Relaxed structures from a DFT study of these cases:
- the reaction OH* + Hacac → acac* + H2O (Hacac = acetylacetone (enol)) on amorphous Ta2O5 with 4.7 OH per nm²
- the reaction Hacac → acac* + H* (by O-H scission; Hacac = acetylacetone (enol)) on amorphous Ta2O5 with 4.7 OH per nm²
- acetylacetone (enol) adsorbed on amorphous Ta2O5 with 4.7 OH per nm²

They can include metastable forms and reference structures, such as a clean host or a free molecule. Learned potentials proposed many of the starting structures, and made any amorphous part.

A slab (H12O66Ta24), relaxed in r2SCAN+rVV10 with the first 49 atoms held:
102
Lattice="11.1278 0 0 -0.443 11.4116 0 0 0 32.5" pbc="T T F"
H 3.724 9.519 6
H 2.882 7.387 6.176
O 2.842 9.295 6.318
O 2.924 6.495 6.567
H 0.595 9.244 6.573
H 1.854 0.684 7.546
O 0.745 9.534 7.479
H 6.773 5.905 7.679
O 9.882 7.999 7.74
O 7.698 6.181 7.752
O 4.599 10.291 7.785
O 2.536 0.328 8.125
O 4.84 5.154 8.054
Ta 2.679 9.712 8.248
Ta 3.183 6.081 8.387
O 7.596 0.341 8.471
O 9.711 10.951 8.577
H 5.228 4.593 8.747
O 1.61 5.16 8.701
O 10.525 2.332 8.774
O 10.202 5.142 8.752
Ta 9.133 6.652 8.841
O 3.209 7.957 8.753
Ta 5.841 0.005 9.033
O 1.934 2.64 8.963
Ta 10.502 9.309 9.037
O 4.866 1.625 9.154
Ta 9.224 1.087 9.33
Ta 0.371 3.85 9.551
O 7.918 2.576 9.663
O 1.227 9.525 9.707
Ta 3.028 1.444 9.814
O 8.508 8.423 9.819
O 3.427 10.754 9.916
O -0.254 7.551 10.129
O 3.652 5.793 10.381
O 8.093 5.995 10.474
O 5.946 4.169 10.618
O 5.814 10.594 10.649
Ta 7.89 4.029 10.814
O 9.86 3.814 10.904
O 9.649 0.663 11.041
O 5.704 8.032 10.97
O 10.435 9.963 11.014
O 1.763 1.004 11.234
O 3.557 2.826 11.165
O 1.224 3.877 11.188
Ta 7.494 7.897 11.373
O 2.809 8.551 11.393
Ta 0.811 8.426 11.545
Ta 4.327 4.612 11.552
Ta 4.378 9.512 11.611
Ta -0.207 11.403 12.217
O 1.216 6.757 12.4
O 7.701 9.409 12.468
O 3.765 11.204 12.513
O -0.041 2.03 12.562
O 8.01 3.507 12.584
Ta 1.954 2.716 12.716
O 10.201 8.1 12.715
O 0.993 9.982 12.725
O 2.92 4.596 12.948
O 5.372 5.517 12.888
Ta 10.042 3.594 12.972
O 9.954 5.433 12.996
O 7.694 6.826 13.001
O 4.823 8.997 13.341
O 3.57 2.283 13.683
O 9.699 11.11 13.692
O 1.627 0.87 13.769
O 0.791 3.924 13.841
Ta 1.747 5.84 14.014
Ta 3.474 0.371 14.082
Ta 9.651 7.023 14.084
O 3.063 7.161 14.211
Ta 8.193 10.16 14.161
Ta 6.485 5.957 14.328
O 6.703 11.309 14.255
O 9.392 3.174 14.745
O 0.149 6.663 14.916
O 8.654 8.492 14.971
O 2.899 10.066 15.013
Ta 3.996 8.53 15.145
O 8.331 5.691 15.166
O 6.291 4.291 15.263
O 5.661 7.248 15.274
O 4.824 0.786 15.468
O 2.353 5.271 15.807
Ta 8.023 3.771 15.875
Ta 6.525 0.35 16.079
O 5.425 9.689 16.123
O 7.997 10.76 16.178
O 7.363 2.042 16.275
H 1.945 4.54 16.278
H 6.101 9.094 16.468
H 2.995 6.876 16.77
O 3.342 7.788 16.766
H 8.411 10.332 16.931
O 8.604 4.247 17.605
H 8.923 5.108 17.885
O 6.331 0.135 17.971
H 5.46 10.819 18.427

A slab (C5H18O67Ta24), relaxed in r2SCAN+rVV10 with the first 49 atoms held:
114
Lattice="11.1278 0 0 -0.443 11.4116 0 0 0 32.5" pbc="T T F"
H 3.724 9.519 6
H 2.882 7.387 6.176
O 2.842 9.295 6.318
O 2.924 6.495 6.567
H 0.595 9.244 6.573
H 1.854 0.684 7.546
O 0.745 9.534 7.479
H 6.773 5.905 7.679
O 9.882 7.999 7.74
O 7.698 6.181 7.752
O 4.599 10.291 7.785
O 2.536 0.328 8.125
O 4.84 5.154 8.054
Ta 2.679 9.712 8.248
Ta 3.183 6.081 8.387
O 7.596 0.341 8.471
O 9.711 10.951 8.577
H 5.228 4.593 8.747
O 1.61 5.16 8.701
O 10.525 2.332 8.774
O 10.202 5.142 8.752
Ta 9.133 6.652 8.841
O 3.209 7.957 8.753
Ta 5.841 0.005 9.033
O 1.934 2.64 8.963
Ta 10.502 9.309 9.037
O 4.866 1.625 9.154
Ta 9.224 1.087 9.33
Ta 0.371 3.85 9.551
O 7.918 2.576 9.663
O 1.227 9.525 9.707
Ta 3.028 1.444 9.814
O 8.508 8.423 9.819
O 3.427 10.754 9.916
O -0.254 7.551 10.129
O 3.652 5.793 10.381
O 8.093 5.995 10.474
O 5.946 4.169 10.618
O 5.814 10.594 10.649
Ta 7.89 4.029 10.814
O 9.86 3.814 10.904
O 9.649 0.663 11.041
O 5.704 8.032 10.97
O 10.435 9.963 11.014
O 1.763 1.004 11.234
O 3.557 2.826 11.165
O 1.224 3.877 11.188
Ta 7.494 7.897 11.373
O 2.809 8.551 11.393
Ta 4.33 4.616 11.55
Ta 0.807 8.421 11.548
Ta 4.378 9.509 11.609
Ta -0.195 11.402 12.212
O 1.22 6.747 12.4
O 7.697 9.412 12.474
O 3.785 11.202 12.528
O -0.037 2.026 12.581
O 7.997 3.484 12.562
Ta 1.949 2.723 12.719
O 10.206 8.083 12.729
O 0.995 9.975 12.724
O 2.916 4.605 12.95
O 5.364 5.566 12.851
Ta 10.007 3.571 12.996
O 9.939 5.412 13.039
O 7.703 6.827 13.001
O 4.831 8.977 13.339
O 3.577 2.303 13.696
O 9.722 11.103 13.696
O 1.657 0.863 13.768
O 0.788 3.917 13.855
Ta 1.731 5.834 14.017
Ta 3.51 0.395 14.094
Ta 9.64 7.016 14.109
Ta 8.205 10.177 14.156
Ta 6.503 5.924 14.302
O 2.996 7.209 14.263
O 6.758 11.385 14.271
O 9.286 3.154 14.719
O 0.145 6.652 14.941
O 6.383 4.161 15.038
O 8.654 8.51 14.976
O 2.954 10.092 15.043
Ta 4.024 8.532 15.142
O 8.314 5.731 15.203
O 5.636 7.172 15.285
O 4.879 0.819 15.477
O 2.399 5.235 15.79
Ta 8.012 3.798 15.967
Ta 6.576 0.381 16.101
H 2.224 4.345 16.106
O 5.507 9.686 16.061
O 8.04 10.779 16.183
H 6.207 9.091 16.358
O 7.409 2.062 16.451
H 3.11 6.9 16.816
O 3.432 7.819 16.826
H 8.431 10.305 16.92
O 9.583 4.255 17.198
H 0.612 5.842 17.358
O 7.053 4.765 17.56
O 6.321 0.051 17.978
C 9.806 5.273 17.959
H 5.678 6.922 18.165
C 0.105 5.533 18.279
C 7.436 5.751 18.278
H 5.416 10.688 18.305
C 8.784 6.079 18.451
H 0.582 4.606 18.604
C 6.347 6.527 18.937
H 0.227 6.305 19.036
H 9.042 6.918 19.08
H 5.745 5.852 19.548
H 6.729 7.338 19.555
